Relaxed structures from a DFT study of these cases:
- a 2-atom Ru cluster on bare monoclinic ZrO2(-111)
- a single Ru adatom on bare monoclinic ZrO2(-111)
- a 3-atom Ru cluster on bare monoclinic ZrO2(-111)
- a 4-atom Ru cluster on bare monoclinic ZrO2(-111)
- a 5-atom Ru cluster on bare monoclinic ZrO2(-111)
- a 6-atom Ru cluster on bare monoclinic ZrO2(-111)

They can include metastable forms and reference structures, such as a clean host or a free molecule. Learned potentials proposed many of the starting structures, and made any amorphous part.

A slab (O72Ru6Zr36, net moment 2 μB), relaxed in r2SCAN+rVV10 with the first 36 atoms held:
114
Lattice="11.9703 0 0 -4.9808 11.1149 0 0 0 27.3" pbc="T T F"
O 8.003 3.232 2
O 2.352 6.937 2
O -3.298 10.642 2
O 10.682 0.442 2.446
O 5.032 4.147 2.446
O -0.619 7.852 2.446
O 4.436 0.532 2.537
O -1.214 4.237 2.537
O 5.106 7.942 2.537
O 8.232 0.659 2.926
Zr 9.528 2.347 2.899
O 2.582 4.364 2.926
Zr 3.877 6.052 2.899
O -3.069 8.069 2.926
Zr -1.773 9.757 2.899
O 1.8 2.027 3.142
O 8.12 5.732 3.142
O 2.47 9.437 3.142
Zr 3.832 2.599 3.155
Zr -1.819 6.304 3.155
Zr 4.501 10.009 3.155
Zr 6.307 0.128 3.431
Zr 0.589 0.353 3.428
Zr 0.657 3.833 3.431
Zr 6.909 4.058 3.428
Zr 6.976 7.538 3.431
Zr 1.258 7.762 3.428
O 5.876 2.143 3.948
O 0.226 5.848 3.948
O 6.546 9.553 3.948
O -0.562 2.257 4.149
O 5.758 5.962 4.149
O 0.108 9.667 4.149
O 8.593 3.098 4.498
O 2.943 6.803 4.498
O -2.708 10.508 4.498
O 3.767 2.968 5.13
O -1.893 6.653 5.141
O 4.453 10.354 5.139
O 6.696 0.208 5.508
O 1.036 3.896 5.52
O 7.368 7.631 5.515
O 0.251 0.3 5.733
O 6.568 4.019 5.743
O 0.907 7.721 5.734
Zr 5.531 2.076 6.041
Zr -0.105 5.783 6.087
Zr 6.218 9.467 6.052
O 4.252 0.462 6.175
O 4.917 7.889 6.222
Zr -0.275 2.287 6.291
O -1.384 4.169 6.275
Zr 6.051 6.018 6.309
Zr 0.386 9.701 6.283
O 9.723 1.719 6.549
Zr 8.612 3.607 6.509
Zr 2.951 7.276 6.516
Zr -2.675 11.017 6.494
O 4.119 5.43 6.623
O -1.568 9.157 6.61
Zr 8.459 0.14 6.722
Zr 2.802 3.857 6.778
Zr -2.834 7.529 6.782
O 1.769 1.887 7.091
O 8.095 5.59 7.11
O 2.455 9.293 7.058
O 7.297 1.979 7.288
O 1.673 5.69 7.262
O -3.993 9.399 7.325
O 4.521 2.869 7.63
O -1.123 6.708 7.64
O 5.27 10.383 7.673
O 6.145 6.625 8.315
O 0.446 10.229 8.323
O -0.323 2.565 8.366
O 8.922 3.61 8.64
O 3.234 7.397 8.678
O -2.371 11.101 8.664
O 8.121 0.046 8.823
O 2.452 3.704 8.874
O -3.193 7.453 8.935
Zr 1.46 1.824 9.308
Zr 2.201 9.238 9.263
Zr 7.695 2.028 9.367
Zr 7.682 5.54 9.376
Zr -3.615 9.494 9.393
O -0.046 5.164 9.462
O 0.792 7.606 9.492
O 6.587 3.812 9.606
Zr 2.009 5.733 9.575
Zr 5.23 10.777 9.643
Zr 4.569 3.216 9.655
Zr -1.222 6.931 9.721
O 0.279 0.19 9.794
O 4.245 5.296 9.802
O 5.794 1.439 9.934
Zr -1.26 3.58 9.865
Zr 5.046 7.375 9.879
O 6.458 8.96 9.925
Zr -0.539 10.893 9.919
O 9.548 1.646 10.293
O -1.764 9.132 10.294
O 4.017 9.274 10.316
O 9.533 5.377 10.394
O 3.284 1.608 10.541
O 0.387 2.808 10.85
O 6.493 6.25 10.897
O 0.993 9.883 10.865
Ru 0.87 7.9 11.505
Ru 4.749 5.271 11.755
Ru 1.449 4.219 11.901
Ru 3.398 3.15 12.08
Ru 2.747 6.399 12.08
Ru 0.232 5.995 12.713

A slab (O72Ru6Zr36, net moment 2 μB), relaxed in r2SCAN+rVV10 with the first 36 atoms held:
114
Lattice="11.9703 0 0 -4.9808 11.1149 0 0 0 27.3" pbc="T T F"
O 8.003 3.232 2
O 2.352 6.937 2
O -3.298 10.642 2
O 10.682 0.442 2.446
O 5.032 4.147 2.446
O -0.619 7.852 2.446
O 4.436 0.532 2.537
O -1.214 4.237 2.537
O 5.106 7.942 2.537
O 8.232 0.659 2.926
Zr 9.528 2.347 2.899
O 2.582 4.364 2.926
Zr 3.877 6.052 2.899
O -3.069 8.069 2.926
Zr -1.773 9.757 2.899
O 1.8 2.027 3.142
O 8.12 5.732 3.142
O 2.47 9.437 3.142
Zr 3.832 2.599 3.155
Zr -1.819 6.304 3.155
Zr 4.501 10.009 3.155
Zr 6.307 0.128 3.431
Zr 0.589 0.353 3.428
Zr 0.657 3.833 3.431
Zr 6.909 4.058 3.428
Zr 6.976 7.538 3.431
Zr 1.258 7.762 3.428
O 5.876 2.143 3.948
O 0.226 5.848 3.948
O 6.546 9.553 3.948
O -0.562 2.257 4.149
O 5.758 5.962 4.149
O 0.108 9.667 4.149
O 8.593 3.098 4.498
O 2.943 6.803 4.498
O -2.708 10.508 4.498
O 3.772 2.926 5.144
O -1.873 6.667 5.137
O 4.416 10.368 5.118
O 6.693 0.22 5.514
O 1.044 3.904 5.516
O 7.356 7.591 5.515
O 0.248 0.322 5.726
O 6.575 4.007 5.735
O 0.926 7.727 5.743
Zr -0.112 5.777 6.036
Zr 5.547 2.058 6.053
Zr 6.215 9.484 6.062
O -1.397 4.182 6.204
O 4.262 0.474 6.251
Zr -0.282 2.283 6.306
Zr 6.034 5.988 6.285
O 4.934 7.862 6.252
Zr 0.407 9.719 6.311
Zr 8.621 3.596 6.487
O 4.058 5.422 6.529
Zr 2.965 7.319 6.508
Zr -2.69 10.981 6.528
O 9.731 1.754 6.596
O -1.528 9.131 6.597
Zr 2.805 3.839 6.742
Zr 8.461 0.129 6.779
Zr -2.854 7.582 6.761
O 1.79 1.869 7.111
O 8.114 5.6 7.095
O 2.444 9.321 7.129
O -3.966 9.4 7.222
O 7.296 1.983 7.335
O 1.633 5.683 7.295
O 5.166 10.385 7.547
O 4.598 2.99 7.666
O -1.078 6.643 7.656
O -0.26 2.84 8.343
O 5.983 6.209 8.352
O 0.413 10.22 8.36
O 8.92 3.649 8.646
O 3.273 7.277 8.623
O -2.363 11.008 8.711
O 2.471 3.755 8.842
O -3.167 7.489 8.855
O 8.216 0.103 8.988
O 0.106 0.223 9.209
O 6.271 8.764 9.214
Zr 1.49 1.745 9.29
Zr 7.793 5.513 9.271
Zr 7.666 2.1 9.441
Zr 2.036 5.75 9.364
Zr 2.065 9.272 9.42
Zr -3.746 9.502 9.529
Zr 4.527 3.347 9.636
Zr -1.112 6.989 9.618
Zr 5.229 10.511 9.631
O 0.924 7.568 9.662
O 6.592 3.899 9.791
O 5.764 1.566 9.873
Zr -1.243 3.641 9.88
O 0.108 5.25 9.912
Zr 5.055 7.213 9.861
Zr -0.534 11.021 9.967
O 3.345 1.819 10.335
O -2.344 5.449 10.332
O 3.893 5.359 10.312
O -1.524 8.985 10.267
O 3.956 8.994 10.375
O 9.424 2.038 10.64
O 0.482 2.831 10.812
O 6.749 6.46 10.847
O 1.034 10.129 10.851
Ru 7.695 7.934 11.832
Ru 10.295 0.881 12.146
Ru -2.278 9.072 12.094
Ru 6.535 9.912 12.076
Ru -3.486 11.041 12.099
Ru 0.315 1.874 12.45

A slab (O72Ru6Zr36, net moment 2 μB), relaxed in r2SCAN+rVV10 with the first 36 atoms held:
114
Lattice="11.9703 0 0 -4.9808 11.1149 0 0 0 27.3" pbc="T T F"
O 8.003 3.232 2
O 2.352 6.937 2
O -3.298 10.642 2
O 10.682 0.442 2.446
O 5.032 4.147 2.446
O -0.619 7.852 2.446
O 4.436 0.532 2.537
O -1.214 4.237 2.537
O 5.106 7.942 2.537
O 8.232 0.659 2.926
Zr 9.528 2.347 2.899
O 2.582 4.364 2.926
Zr 3.877 6.052 2.899
O -3.069 8.069 2.926
Zr -1.773 9.757 2.899
O 1.8 2.027 3.142
O 8.12 5.732 3.142
O 2.47 9.437 3.142
Zr 3.832 2.599 3.155
Zr -1.819 6.304 3.155
Zr 4.501 10.009 3.155
Zr 6.307 0.128 3.431
Zr 0.589 0.353 3.428
Zr 0.657 3.833 3.431
Zr 6.909 4.058 3.428
Zr 6.976 7.538 3.431
Zr 1.258 7.762 3.428
O 5.876 2.143 3.948
O 0.226 5.848 3.948
O 6.546 9.553 3.948
O -0.562 2.257 4.149
O 5.758 5.962 4.149
O 0.108 9.667 4.149
O 8.593 3.098 4.498
O 2.943 6.803 4.498
O -2.708 10.508 4.498
O 3.778 2.961 5.138
O -1.882 6.67 5.135
O 4.455 10.383 5.129
O 6.694 0.223 5.512
O 1.042 3.921 5.511
O 7.369 7.612 5.516
O 0.237 0.307 5.737
O 6.564 4.018 5.729
O 0.913 7.72 5.744
Zr 5.537 2.072 6.046
Zr -0.127 5.781 6.054
Zr 6.237 9.474 6.056
O 4.252 0.479 6.218
O -1.405 4.161 6.171
O 4.926 7.875 6.184
Zr -0.277 2.291 6.291
Zr 6.041 6.004 6.286
Zr 0.398 9.714 6.314
Zr 8.622 3.62 6.505
Zr 2.969 7.316 6.493
Zr -2.692 11.011 6.531
O 9.746 1.724 6.643
O 4.086 5.431 6.611
O -1.543 9.147 6.643
Zr 8.454 0.126 6.736
Zr 2.789 3.838 6.744
Zr -2.834 7.556 6.785
O 1.776 1.896 7.061
O 8.072 5.596 7.103
O 2.476 9.3 7.055
O 7.295 2.003 7.292
O 1.643 5.694 7.298
O -3.987 9.405 7.28
O 4.567 2.963 7.666
O -1.113 6.579 7.652
O 5.179 10.282 7.651
O -0.224 2.847 8.319
O 6.051 6.515 8.336
O 0.5 10.223 8.323
O 8.905 3.671 8.649
O 3.247 7.358 8.641
O 2.652 0.058 8.724
O 8.125 0.085 8.849
O 2.467 3.769 8.844
O -3.153 7.439 8.864
O 0.136 0.207 9.346
Zr 7.779 5.575 9.345
Zr 2.117 9.246 9.329
Zr 1.419 1.833 9.357
Zr 7.688 2.098 9.351
Zr 2.01 5.769 9.364
Zr -3.576 9.528 9.494
Zr 4.534 3.414 9.625
Zr 5.168 10.736 9.61
O 6.551 3.954 9.668
Zr -1.083 6.955 9.715
O 0.935 7.574 9.691
O 5.755 1.627 9.87
Zr -1.19 3.478 9.945
O 0.11 5.201 9.924
Zr 5.047 7.294 9.875
O 6.401 8.947 9.913
Zr -0.511 11.099 9.923
O -1.441 9.047 9.992
O 9.548 1.671 10.268
O 3.904 5.418 10.265
O 3.973 9.154 10.329
O 3.29 2.004 10.519
O 9.534 5.225 10.544
O 0.322 2.58 10.841
O 6.639 6.464 10.874
O 1.209 10.17 10.885
Ru 7.723 8.127 11.631
Ru -2.333 6.669 12.047
Ru -1.675 8.871 11.987
Ru -3.436 10.391 12.198
Ru 3.125 0.917 12.269
Ru -0.073 10.389 12.426

A slab (O72Ru6Zr36), relaxed in r2SCAN+rVV10 with the first 36 atoms held:
114
Lattice="11.9703 0 0 -4.9808 11.1149 0 0 0 27.3" pbc="T T F"
O 8.003 3.232 2
O 2.352 6.937 2
O -3.298 10.642 2
O 10.682 0.442 2.446
O 5.032 4.147 2.446
O -0.619 7.852 2.446
O 4.436 0.532 2.537
O -1.214 4.237 2.537
O 5.106 7.942 2.537
O 8.232 0.659 2.926
Zr 9.528 2.347 2.899
O 2.582 4.364 2.926
Zr 3.877 6.052 2.899
O -3.069 8.069 2.926
Zr -1.773 9.757 2.899
O 1.8 2.027 3.142
O 8.12 5.732 3.142
O 2.47 9.437 3.142
Zr 3.832 2.599 3.155
Zr -1.819 6.304 3.155
Zr 4.501 10.009 3.155
Zr 6.307 0.128 3.431
Zr 0.589 0.353 3.428
Zr 0.657 3.833 3.431
Zr 6.909 4.058 3.428
Zr 6.976 7.538 3.431
Zr 1.258 7.762 3.428
O 5.876 2.143 3.948
O 0.226 5.848 3.948
O 6.546 9.553 3.948
O -0.562 2.257 4.149
O 5.758 5.962 4.149
O 0.108 9.667 4.149
O 8.593 3.098 4.498
O 2.943 6.803 4.498
O -2.708 10.508 4.498
O 3.768 2.93 5.148
O -1.869 6.669 5.14
O 4.428 10.368 5.115
O 6.677 0.22 5.504
O 1.05 3.914 5.518
O 7.354 7.597 5.517
O 0.244 0.318 5.727
O 6.571 4.01 5.731
O 0.917 7.706 5.738
Zr 5.533 2.062 6.049
Zr -0.113 5.779 6.048
Zr 6.216 9.485 6.075
O -1.397 4.18 6.183
O 4.267 0.47 6.289
Zr -0.273 2.28 6.295
Zr 6.042 5.988 6.292
O 4.934 7.864 6.26
Zr 0.404 9.698 6.296
Zr 8.627 3.609 6.476
Zr 2.969 7.309 6.508
Zr -2.693 10.983 6.541
O 9.742 1.755 6.619
O 4.062 5.423 6.554
O -1.538 9.13 6.586
Zr 8.448 0.125 6.737
Zr 2.8 3.833 6.761
Zr -2.851 7.578 6.77
O 1.799 1.871 7.095
O 8.129 5.601 7.069
O 2.448 9.304 7.064
O -3.965 9.401 7.217
O 7.299 1.986 7.299
O 1.65 5.686 7.32
O 5.143 10.396 7.567
O 4.599 2.998 7.675
O -1.073 6.644 7.676
O -0.194 2.912 8.306
O 6.017 6.207 8.353
O 0.393 10.07 8.352
O 8.892 3.664 8.633
O 3.271 7.359 8.674
O -2.379 11.047 8.767
O 8.108 0.033 8.889
O 2.475 3.724 8.875
O -3.191 7.474 8.866
O 0.095 0.269 9.116
O 6.222 8.839 9.218
Zr 1.448 1.788 9.317
Zr 7.81 5.502 9.267
Zr 7.675 2.06 9.364
Zr 2.042 5.748 9.389
Zr 2.075 9.239 9.384
Zr -3.797 9.483 9.516
Zr 4.561 3.354 9.649
Zr 5.184 10.76 9.607
Zr -1.105 6.979 9.657
O 0.929 7.535 9.708
O 5.739 1.521 9.793
Zr -1.245 3.587 9.843
O 6.604 3.859 9.814
O 0.139 5.201 9.939
Zr 5.093 7.28 9.85
Zr -0.504 10.96 9.95
O 9.564 1.723 10.222
O -2.326 5.421 10.339
O 3.915 5.354 10.284
O -1.554 8.924 10.353
O 3.353 1.86 10.495
O 3.958 9.129 10.507
O 6.805 6.432 10.832
O 1.069 10.104 10.829
O 0.254 2.645 10.876
Ru 7.475 7.945 11.922
Ru -2.607 9.639 11.952
Ru 6.937 10.346 11.978
Ru 0.754 1.295 12.192
Ru 5.138 8.914 12.239
Ru 2.972 0.772 12.297

A slab (O72Ru6Zr36), relaxed in r2SCAN+rVV10 with the first 36 atoms held:
114
Lattice="11.9703 0 0 -4.9808 11.1149 0 0 0 27.3" pbc="T T F"
O 8.003 3.232 2
O 2.352 6.937 2
O -3.298 10.642 2
O 10.682 0.442 2.446
O 5.032 4.147 2.446
O -0.619 7.852 2.446
O 4.436 0.532 2.537
O -1.214 4.237 2.537
O 5.106 7.942 2.537
O 8.232 0.659 2.926
Zr 9.528 2.347 2.899
O 2.582 4.364 2.926
Zr 3.877 6.052 2.899
O -3.069 8.069 2.926
Zr -1.773 9.757 2.899
O 1.8 2.027 3.142
O 8.12 5.732 3.142
O 2.47 9.437 3.142
Zr 3.832 2.599 3.155
Zr -1.819 6.304 3.155
Zr 4.501 10.009 3.155
Zr 6.307 0.128 3.431
Zr 0.589 0.353 3.428
Zr 0.657 3.833 3.431
Zr 6.909 4.058 3.428
Zr 6.976 7.538 3.431
Zr 1.258 7.762 3.428
O 5.876 2.143 3.948
O 0.226 5.848 3.948
O 6.546 9.553 3.948
O -0.562 2.257 4.149
O 5.758 5.962 4.149
O 0.108 9.667 4.149
O 8.593 3.098 4.498
O 2.943 6.803 4.498
O -2.708 10.508 4.498
O 3.75 2.949 5.111
O -1.88 6.64 5.146
O 4.452 10.361 5.143
O 6.686 0.171 5.513
O 1.028 3.928 5.505
O 7.372 7.627 5.52
O 0.246 0.298 5.743
O 6.564 4.027 5.728
O 0.924 7.717 5.733
Zr -0.112 5.772 6.048
Zr 5.537 2.071 6.063
Zr 6.219 9.483 6.054
O 4.927 7.887 6.189
O 4.264 0.455 6.265
Zr -0.267 2.293 6.317
O -1.38 4.174 6.28
Zr 6.044 5.993 6.29
Zr 0.391 9.691 6.302
Zr 8.616 3.577 6.522
Zr 2.982 7.313 6.493
Zr -2.687 11.025 6.519
O 9.762 1.707 6.578
O 4.09 5.463 6.609
O -1.589 9.139 6.558
Zr 8.459 0.145 6.748
Zr 2.794 3.832 6.733
Zr -2.843 7.551 6.757
O 1.771 1.9 7.066
O 8.117 5.583 7.08
O 2.466 9.297 7.094
O 7.337 1.976 7.186
O 1.65 5.696 7.301
O -4 9.402 7.327
O 4.5 3.018 7.541
O -1.048 6.708 7.667
O 5.255 10.339 7.695
O 6.118 6.582 8.319
O -0.296 2.672 8.381
O 0.349 9.915 8.373
O 8.893 3.6 8.694
O 3.27 7.361 8.659
O -2.396 11.084 8.699
O 8.116 0.04 8.849
O 2.434 3.727 8.878
O -3.177 7.45 8.863
O 5.551 1.407 9.189
O 6.439 3.916 9.285
Zr 7.847 5.484 9.285
Zr 2.161 9.192 9.302
Zr 1.368 1.853 9.424
Zr 7.505 2 9.412
Zr 2.011 5.77 9.373
Zr -3.613 9.458 9.407
Zr 4.459 3.342 9.588
Zr -1.105 7.024 9.648
O 0.226 0.124 9.741
Zr 5.193 10.684 9.672
O 0.098 5.229 9.827
O 0.955 7.574 9.828
Zr 5.142 7.203 9.906
Zr -0.557 10.964 9.878
Zr -1.251 3.547 10.001
O 6.473 8.865 9.988
O 3.878 5.4 10.245
O 9.636 1.61 10.31
O -2.31 5.503 10.336
O -1.743 9.068 10.295
O 4.002 9.131 10.36
O 3.338 1.729 10.553
O 0.358 2.7 10.861
O 6.593 6.061 10.87
O 1.15 10.209 10.851
Ru 6.564 3.992 11.587
Ru 8.368 2.462 11.838
Ru 6.558 0.687 12.026
Ru 4.879 2.193 12.012
Ru 5.859 3.42 13.763
Ru 7.527 1.913 13.889

A slab (O72Ru6Zr36), relaxed in r2SCAN+rVV10 with the first 36 atoms held:
114
Lattice="11.9703 0 0 -4.9808 11.1149 0 0 0 27.3" pbc="T T F"
O 8.003 3.232 2
O 2.352 6.937 2
O -3.298 10.642 2
O 10.682 0.442 2.446
O 5.032 4.147 2.446
O -0.619 7.852 2.446
O 4.436 0.532 2.537
O -1.214 4.237 2.537
O 5.106 7.942 2.537
O 8.232 0.659 2.926
Zr 9.528 2.347 2.899
O 2.582 4.364 2.926
Zr 3.877 6.052 2.899
O -3.069 8.069 2.926
Zr -1.773 9.757 2.899
O 1.8 2.027 3.142
O 8.12 5.732 3.142
O 2.47 9.437 3.142
Zr 3.832 2.599 3.155
Zr -1.819 6.304 3.155
Zr 4.501 10.009 3.155
Zr 6.307 0.128 3.431
Zr 0.589 0.353 3.428
Zr 0.657 3.833 3.431
Zr 6.909 4.058 3.428
Zr 6.976 7.538 3.431
Zr 1.258 7.762 3.428
O 5.876 2.143 3.948
O 0.226 5.848 3.948
O 6.546 9.553 3.948
O -0.562 2.257 4.149
O 5.758 5.962 4.149
O 0.108 9.667 4.149
O 8.593 3.098 4.498
O 2.943 6.803 4.498
O -2.708 10.508 4.498
O 3.779 2.982 5.123
O -1.875 6.658 5.142
O 4.446 10.384 5.14
O 6.697 0.206 5.513
O 1.041 3.922 5.51
O 7.367 7.62 5.51
O 0.243 0.301 5.74
O 6.563 4.021 5.734
O 0.918 7.723 5.735
Zr -0.111 5.77 6.049
Zr 6.208 9.479 6.039
Zr 5.554 2.075 6.063
O 4.253 0.464 6.176
O -1.394 4.178 6.224
O 4.913 7.885 6.17
Zr -0.272 2.293 6.296
Zr 6.043 5.996 6.297
Zr 0.395 9.709 6.287
Zr 8.61 3.592 6.531
Zr 2.966 7.333 6.504
Zr -2.674 11.018 6.502
O 9.752 1.727 6.622
O 4.099 5.443 6.648
O -1.561 9.127 6.604
Zr 2.81 3.831 6.741
Zr 8.441 0.157 6.776
Zr -2.85 7.536 6.751
O 1.789 1.891 7.058
O 8.107 5.589 7.087
O 2.448 9.322 7.091
O 7.311 2 7.265
O 1.646 5.701 7.289
O -4.003 9.38 7.297
O 4.493 2.885 7.63
O -1.076 6.659 7.677
O 5.234 10.329 7.663
O -0.235 2.756 8.324
O 6.124 6.631 8.296
O 0.405 10.213 8.318
O 3.249 7.369 8.644
O -2.382 11.036 8.635
O 8.975 3.703 8.728
O 8.139 0.098 8.892
O 2.455 3.778 8.86
O -3.169 7.452 8.87
Zr 1.459 1.812 9.339
O 6.416 3.985 9.267
Zr 7.776 5.544 9.341
Zr 2.026 5.795 9.359
Zr 2.106 9.318 9.383
Zr -3.606 9.465 9.366
Zr 7.744 2.126 9.495
Zr 4.457 3.33 9.639
Zr -1.102 7.075 9.648
Zr 5.235 10.665 9.633
O 0.268 0.133 9.658
O 0.906 7.624 9.686
O 5.727 1.557 9.775
Zr 5.07 7.293 9.848
O 0.099 5.278 9.877
O 6.465 8.908 9.938
Zr -0.552 10.977 9.904
Zr -1.087 3.554 9.969
O 9.825 1.533 10.243
O 3.3 1.72 10.34
O 3.867 5.426 10.275
O -1.727 9.089 10.276
O 3.985 9.152 10.355
O -2.324 5.626 10.538
O 0.448 2.681 10.81
O 6.499 6.284 10.849
O 1.028 10.167 10.82
Ru 6.441 4.338 11.706
Ru 6.411 2.032 11.77
Ru 8.889 2.156 12.015
Ru 8.805 4.435 11.997
Ru 7.46 2.135 13.909
Ru 7.385 4.392 13.851

A slab (O72Ru6Zr36, net moment 2 μB), relaxed in PBEsol with the first 36 atoms held:
114
Lattice="11.9703 0 0 -4.9808 11.1149 0 0 0 27.3" pbc="T T F"
O 8.003 3.232 2
O 2.352 6.937 2
O -3.298 10.642 2
O 10.682 0.442 2.446
O 5.032 4.147 2.446
O -0.619 7.852 2.446
O 4.436 0.532 2.537
O -1.214 4.237 2.537
O 5.106 7.942 2.537
O 8.232 0.659 2.926
Zr 9.528 2.347 2.899
O 2.582 4.364 2.926
Zr 3.877 6.052 2.899
O -3.069 8.069 2.926
Zr -1.773 9.757 2.899
O 1.8 2.027 3.142
O 8.12 5.732 3.142
O 2.47 9.437 3.142
Zr 3.832 2.599 3.155
Zr -1.819 6.304 3.155
Zr 4.501 10.009 3.155
Zr 6.307 0.128 3.431
Zr 0.589 0.353 3.428
Zr 0.657 3.833 3.431
Zr 6.909 4.058 3.428
Zr 6.976 7.538 3.431
Zr 1.258 7.762 3.428
O 5.876 2.143 3.948
O 0.226 5.848 3.948
O 6.546 9.553 3.948
O -0.562 2.257 4.149
O 5.758 5.962 4.149
O 0.108 9.667 4.149
O 8.593 3.098 4.498
O 2.943 6.803 4.498
O -2.708 10.508 4.498
O 3.773 2.951 5.132
O -1.885 6.656 5.128
O 4.45 10.372 5.125
O 6.689 0.221 5.506
O 1.035 3.918 5.504
O 7.362 7.611 5.509
O 0.236 0.305 5.723
O 6.562 4.014 5.718
O 0.915 7.716 5.732
Zr 5.53 2.065 6.033
Zr -0.131 5.77 6.04
Zr 6.23 9.468 6.041
O 4.252 0.474 6.218
O -1.407 4.156 6.181
O 4.924 7.871 6.191
Zr -0.277 2.288 6.28
Zr 6.042 6.003 6.279
Zr 0.401 9.708 6.298
Zr 8.612 3.617 6.499
Zr 2.963 7.31 6.487
Zr -2.699 11.012 6.517
O 9.74 1.722 6.627
O 4.083 5.429 6.602
O -1.546 9.148 6.625
Zr 8.45 0.127 6.732
Zr 2.788 3.836 6.738
Zr -2.831 7.558 6.77
O 1.766 1.895 7.047
O 2.474 9.296 7.046
O 8.059 5.592 7.093
O 7.292 1.999 7.278
O 1.643 5.687 7.282
O -3.988 9.408 7.255
O 4.561 2.964 7.647
O -1.111 6.586 7.627
O 5.178 10.294 7.633
O -0.233 2.817 8.312
O 6.039 6.502 8.33
O 0.497 10.198 8.305
O 8.891 3.669 8.638
O 3.227 7.355 8.633
O 2.647 0.071 8.706
O 8.111 0.077 8.836
O 2.458 3.757 8.828
O -3.155 7.423 8.827
Zr 7.68 2.099 9.328
Zr 7.766 5.58 9.336
Zr 2.004 5.761 9.342
Zr 2.102 9.23 9.317
O 0.127 0.195 9.352
Zr 1.408 1.823 9.351
Zr -3.579 9.528 9.449
Zr 4.528 3.409 9.604
Zr 5.152 10.728 9.587
O 6.543 3.948 9.66
Zr -1.09 6.925 9.686
O 0.926 7.555 9.697
O 5.743 1.623 9.842
Zr -1.198 3.459 9.927
O 0.101 5.181 9.886
Zr 5.031 7.282 9.861
O 6.397 8.926 9.871
O -1.449 9.027 9.931
Zr -0.516 11.092 9.876
O 9.539 1.659 10.234
O 3.894 5.411 10.234
O 3.969 9.15 10.3
O 3.276 2.043 10.54
O 9.532 5.201 10.528
O 0.305 2.566 10.829
O 6.611 6.453 10.865
O 1.177 10.148 10.878
Ru 7.681 8.15 11.518
Ru -1.763 8.86 11.891
Ru -2.422 6.658 11.975
Ru -3.491 10.412 12.118
Ru 3.123 0.882 12.185
Ru -0.168 10.403 12.34

A slab (O72Ru6Zr36, net moment 2 μB), relaxed in rev-vdW-DF2 with the first 36 atoms held:
114
Lattice="11.9703 0 0 -4.9808 11.1149 0 0 0 27.3" pbc="T T F"
O 8.003 3.232 2
O 2.352 6.937 2
O -3.298 10.642 2
O 10.682 0.442 2.446
O 5.032 4.147 2.446
O -0.619 7.852 2.446
O 4.436 0.532 2.537
O -1.214 4.237 2.537
O 5.106 7.942 2.537
O 8.232 0.659 2.926
Zr 9.528 2.347 2.899
O 2.582 4.364 2.926
Zr 3.877 6.052 2.899
O -3.069 8.069 2.926
Zr -1.773 9.757 2.899
O 1.8 2.027 3.142
O 8.12 5.732 3.142
O 2.47 9.437 3.142
Zr 3.832 2.599 3.155
Zr -1.819 6.304 3.155
Zr 4.501 10.009 3.155
Zr 6.307 0.128 3.431
Zr 0.589 0.353 3.428
Zr 0.657 3.833 3.431
Zr 6.909 4.058 3.428
Zr 6.976 7.538 3.431
Zr 1.258 7.762 3.428
O 5.876 2.143 3.948
O 0.226 5.848 3.948
O 6.546 9.553 3.948
O -0.562 2.257 4.149
O 5.758 5.962 4.149
O 0.108 9.667 4.149
O 8.593 3.098 4.498
O 2.943 6.803 4.498
O -2.708 10.508 4.498
O 3.772 2.958 5.147
O -1.887 6.667 5.145
O 4.45 10.381 5.139
O 6.695 0.224 5.52
O 1.043 3.921 5.519
O 7.371 7.613 5.525
O 0.233 0.303 5.748
O 6.56 4.014 5.74
O 0.91 7.716 5.754
Zr 5.533 2.07 6.055
Zr -0.13 5.778 6.063
Zr 6.233 9.472 6.065
O 4.248 0.475 6.234
O -1.409 4.158 6.192
O 4.921 7.872 6.199
Zr -0.276 2.292 6.305
Zr 6.042 6.006 6.301
Zr 0.402 9.713 6.325
Zr 8.613 3.611 6.52
Zr 2.962 7.307 6.509
Zr -2.7 11.005 6.543
O 4.085 5.426 6.626
O 9.743 1.719 6.655
O -1.545 9.144 6.655
Zr 8.451 0.119 6.759
Zr 2.788 3.83 6.766
Zr -2.833 7.55 6.805
O 1.77 1.892 7.078
O 8.066 5.592 7.122
O 2.473 9.295 7.072
O 7.287 1.995 7.317
O 1.636 5.685 7.322
O -3.994 9.401 7.303
O 4.565 2.953 7.691
O -1.109 6.572 7.677
O 5.181 10.277 7.677
O 0.492 10.209 8.346
O -0.237 2.826 8.353
O 6.038 6.506 8.366
O 8.903 3.668 8.673
O 3.239 7.355 8.667
O 2.651 0.066 8.751
O 8.115 0.075 8.879
O 2.46 3.757 8.874
O -3.153 7.425 8.889
O 0.128 0.197 9.397
Zr 1.411 1.827 9.397
Zr 7.682 2.094 9.382
Zr 7.769 5.573 9.378
Zr 2.002 5.763 9.395
Zr 2.104 9.237 9.368
Zr -3.579 9.521 9.52
Zr 5.155 10.724 9.646
Zr 4.526 3.406 9.66
O 6.543 3.947 9.704
O 0.926 7.563 9.748
Zr -1.095 6.934 9.753
O 5.747 1.618 9.905
Zr 5.034 7.28 9.921
O 6.4 8.929 9.944
Zr -0.521 11.091 9.943
Zr -1.2 3.463 9.989
O 0.102 5.184 9.958
O -1.445 9.035 10.017
O 9.535 1.659 10.312
O 3.889 5.411 10.31
O 3.964 9.145 10.378
O 3.277 2.024 10.594
O 9.521 5.205 10.595
O 0.315 2.566 10.892
O 6.625 6.443 10.92
O 1.198 10.16 10.936
Ru 7.704 8.13 11.632
Ru -1.722 8.864 12.011
Ru -2.377 6.646 12.097
Ru -3.478 10.412 12.23
Ru 3.131 0.909 12.304
Ru -0.126 10.43 12.441
